Relaxed point defects in AgSi2AlAs4 (I-4)

Each is one defect in a periodic cell, named by the atoms that it adds and removes. Nearby atoms may have rearranged, and its site needn't be the most stable one. Unless it was free, the lattice is the bulk crystal's, which may come from another functional.

One interstitial H atom (Ag6Al6As24HSi12, atomic moments summing to 0.6 μB), loosely relaxed in r2SCAN:
49
Lattice="2.8465 -8.5395 -5.4974 2.8465 8.5395 -5.4974 8.5395 -2.8465 5.4974" pbc="T T T"
Al 5.692 2.833 -8.257
Al 5.728 -2.852 -8.232
As 7.116 -4.391 -6.859
As 4.317 -1.317 -6.87
As 9.988 -1.296 -6.876
As 7.088 1.309 -6.878
As 4.291 4.382 -6.9
Si 5.669 -5.75 -5.563
Ag 8.599 -2.88 -5.475
Si 5.722 -0.017 -5.483
Ag 2.911 2.809 -5.489
Si 5.685 5.684 -5.503
Ag 2.903 -2.798 -5.399
Si 11.365 -0.007 -5.439
As 6.999 -7.112 -4.123
As 4.412 -4.349 -4.119
As 10.118 -4.328 -4.074
As 7.029 -1.422 -4.109
As 12.705 -1.426 -4.114
As 4.414 1.355 -4.089
As 10.045 1.382 -4.079
As 6.991 4.278 -4.119
As 4.392 7.09 -4.114
Si 5.695 -2.875 -2.771
Al 8.499 5.687 -2.759
Si 5.695 -8.528 -2.747
Al 8.559 -5.741 -2.747
Si 11.403 -2.854 -2.731
Al 8.527 -0.014 -2.719
Al 2.794 0.056 -2.707
Si 5.694 2.841 -2.741
Si 11.367 2.852 -2.748
As 1.38 1.657 -1.522
As 7.139 -4.175 -1.424
As 4.21 -1.58 -1.433
As 9.953 -1.537 -1.372
As 7.175 1.561 -1.37
As 9.965 4.217 -1.394
As 9.874 -7.144 -1.206
Si 8.531 -2.867 -0.052
Ag 5.636 -0.023 -0.096
Ag 5.706 -5.694 -0.004
Ag 0.104 0.064 -0.045
Si 8.609 2.887 -0.009
As 7.161 -1.527 1.313
As 9.934 1.472 1.347
As 9.816 -4.209 1.4
H 7.175 1.22 1.596
Si 8.122 0.393 2.428
